Relaxed point defects in HfCu2Al5 (I4/mmm)

Each is one defect in a periodic cell, named by the atoms that it adds and removes. Nearby atoms may have rearranged, and its site needn't be the most stable one. Unless it was free, the lattice is the bulk crystal's, which may come from another functional.

One Hf vacancy (Al45Cu18Hf8), relaxed in r2SCAN:
71
Lattice="6.077 6.077 7.2412 6.077 -6.077 7.2412 24.3082 0 14.4825" pbc="T T T"
Al 1.988 0 2.008
Cu 4.012 0 3.522
Al 6.077 0 5.137
Al 8.054 -4.1 7.241
Hf 6.077 -2.024 7.241
Hf 10.125 -2.029 7.241
Al 8.104 0 7.241
Al 12.154 0 7.241
Hf 6.077 2.024 7.241
Hf 10.125 2.029 7.241
Al 8.054 4.1 7.241
Al 10.124 -4.05 9.312
Al 8.104 -2.03 9.312
Al 12.154 -2.027 9.313
Al 10.127 0 9.313
Al 14.181 0 9.313
Al 8.104 2.03 9.312
Al 12.154 2.027 9.313
Al 10.124 4.05 9.312
Cu 10.144 -2.01 10.795
Cu 14.164 -2.01 10.795
Cu 10.144 2.01 10.795
Cu 14.164 2.01 10.795
Cu 12.154 -4.012 10.96
Cu 12.154 0 10.962
Cu 16.166 0 10.96
Cu 12.154 4.012 10.96
Al 14.181 -4.047 12.411
Al 16.201 -2.027 12.411
Al 18.231 0 12.379
Al 16.201 2.027 12.411
Al 14.181 4.047 12.411
Al 12.154 -1.988 12.475
Al 14.142 0 12.475
Al 12.154 1.988 12.475
Hf 20.26 -4.048 14.482
Al 18.231 -2.026 14.482
Al 22.331 -1.977 14.482
Hf 16.207 0 14.482
Hf 20.255 0 14.482
Al 18.231 2.026 14.482
Al 22.331 1.977 14.482
Hf 20.26 4.048 14.482
Al 24.308 -1.988 16.49
Al 22.321 0 16.49
Al 24.308 1.988 16.49
Al 22.281 -4.047 16.554
Al 20.261 -2.027 16.554
Al 18.231 0 16.586
Al 20.261 2.027 16.554
Al 22.281 4.047 16.554
Cu 24.308 -4.012 18.005
Cu 20.296 0 18.005
Cu 24.308 0 18.003
Cu 24.308 4.012 18.005
Cu 22.298 -2.01 18.17
Cu 26.318 -2.01 18.17
Cu 22.298 2.01 18.17
Cu 26.318 2.01 18.17
Al 26.338 -4.05 19.652
Al 24.308 -2.027 19.652
Al 28.359 -2.03 19.652
Al 22.281 0 19.652
Al 26.335 0 19.652
Al 24.308 2.027 19.652
Al 28.359 2.03 19.652
Al 26.338 4.05 19.652
Al 28.359 0 21.724
Al 30.385 0 23.828
Cu 32.45 0 25.443
Al 34.475 0 26.957

One Cu vacancy (Al45Cu17Hf9), relaxed in r2SCAN:
71
Lattice="6.077 6.077 7.2412 6.077 -6.077 7.2412 24.3082 0 14.4825" pbc="T T T"
Al 1.95 0 2.147
Cu 4.047 0 3.53
Al 6.077 0 5.165
Al 8.106 0 7.222
Al 8.1 -4.054 7.258
Al 8.1 4.054 7.258
Al 10.133 -4.049 9.309
Al 8.105 -2.021 9.309
Al 12.154 -2.028 9.303
Al 10.126 0 9.303
Al 14.182 0 9.303
Al 8.105 2.021 9.309
Al 12.154 2.028 9.303
Al 10.133 4.049 9.309
Cu 10.127 -2.027 10.786
Cu 14.181 -2.027 10.786
Cu 10.127 2.027 10.786
Cu 14.181 2.027 10.786
Cu 12.154 -4.045 10.933
Cu 12.154 0 10.926
Cu 16.2 0 10.933
Cu 12.154 4.045 10.933
Al 14.169 -4.049 12.416
Al 12.154 -2.023 12.417
Al 16.203 -2.015 12.416
Al 14.178 0 12.417
Al 18.231 0 12.406
Al 12.154 2.023 12.417
Al 16.203 2.015 12.416
Al 14.169 4.049 12.416
Hf 16.208 -4.054 14.467
Al 18.231 -2.029 14.464
Al 22.285 -2.023 14.499
Hf 16.199 0 14.494
Hf 20.263 0 14.494
Hf 24.308 0 14.507
Al 18.231 2.029 14.464
Al 22.285 2.023 14.499
Hf 16.208 4.054 14.467
Al 22.28 -4.056 16.55
Al 20.252 -2.028 16.55
Al 24.308 -1.95 16.629
Al 18.231 0 16.553
Al 22.358 0 16.629
Al 24.308 1.95 16.629
Al 20.252 2.028 16.55
Al 22.28 4.056 16.55
Cu 24.308 -4.047 18.013
Cu 20.261 0 18.013
Cu 24.308 4.047 18.013
Cu 22.267 -2.042 18.192
Cu 26.35 -2.042 18.192
Cu 22.267 2.042 18.192
Cu 26.35 2.042 18.192
Al 24.308 -2.005 19.604
Al 22.304 0 19.604
Al 26.313 0 19.604
Al 24.308 2.005 19.604
Al 26.336 -4.062 19.657
Al 28.37 -2.028 19.657
Al 28.37 2.028 19.657
Al 26.336 4.062 19.657
Hf 26.331 -2.023 21.709
Hf 30.385 -2.032 21.736
Al 24.308 0 21.676
Al 28.357 0 21.705
Hf 26.331 2.023 21.709
Hf 30.385 2.032 21.736
Al 30.385 0 23.794
Cu 32.417 0 25.415
Al 34.439 0 26.899

One Al vacancy (Al44Cu18Hf9), relaxed in r2SCAN:
71
Lattice="6.077 6.077 7.2412 6.077 -6.077 7.2412 24.3082 0 14.4825" pbc="T T T"
Al 1.964 0.106 2.132
Cu 4.043 -0.013 3.514
Al 6.086 0.002 5.155
Hf 6.077 -2.005 7.226
Hf 6.071 2.026 7.223
Al 8.049 -4.051 7.347
Hf 10.112 -2.038 7.266
Al 8.099 -0.009 7.268
Al 8.099 4.06 7.268
Al 12.165 -2.021 9.315
Al 10.117 0.001 9.31
Al 14.187 -0.006 9.308
Al 8.095 2.026 9.319
Al 12.157 2.026 9.307
Al 10.117 4.05 9.31
Al 10.127 -4.051 9.354
Al 8.041 -2.131 9.373
Cu 10.12 -2.012 10.756
Cu 14.208 -2.025 10.775
Cu 10.138 2.026 10.779
Cu 14.183 2.026 10.785
Cu 12.15 0.003 10.94
Cu 16.211 -0.015 10.933
Cu 12.15 4.049 10.94
Cu 12.153 -4.051 10.954
Al 14.194 -4.051 12.405
Al 12.163 -2.028 12.396
Al 16.204 -2.027 12.42
Al 14.182 0 12.418
Al 18.226 0.004 12.417
Al 12.156 2.026 12.422
Al 16.199 2.026 12.419
Al 14.182 4.052 12.418
Hf 16.206 -4.051 14.48
Al 18.232 -2.027 14.466
Hf 12.154 -0.021 14.467
Hf 16.189 0.012 14.508
Hf 20.264 0 14.474
Al 18.226 2.026 14.503
Al 22.322 2.026 14.54
Al 22.288 -4.051 16.549
Al 20.264 -2.019 16.549
Al 24.307 -2.02 16.547
Al 22.319 0.046 16.541
Cu 24.299 2.026 16.489
Al 22.319 4.006 16.541
Al 18.242 -0.004 16.556
Al 20.255 2.026 16.553
Cu 24.3 -4.051 18.029
Cu 20.285 -0.001 18.016
Cu 24.277 -0.01 18.033
Cu 24.277 4.061 18.033
Cu 22.288 -2.01 18.174
Cu 26.326 -2.005 18.186
Cu 22.303 2.026 18.186
Al 24.396 2.026 19.537
Al 26.34 -4.051 19.647
Al 28.356 -2.035 19.648
Al 26.328 0.074 19.582
Al 28.278 2.026 19.569
Al 26.328 3.978 19.582
Al 24.303 -2.029 19.658
Al 22.281 0.002 19.661
Hf 26.341 -2.026 21.715
Al 24.31 0.001 21.707
Al 28.359 0.001 21.707
Hf 26.338 2.026 21.705
Al 28.359 4.051 21.707
Al 30.384 -0.006 23.788
Cu 32.403 -0.02 25.427
Al 34.433 0.009 26.889
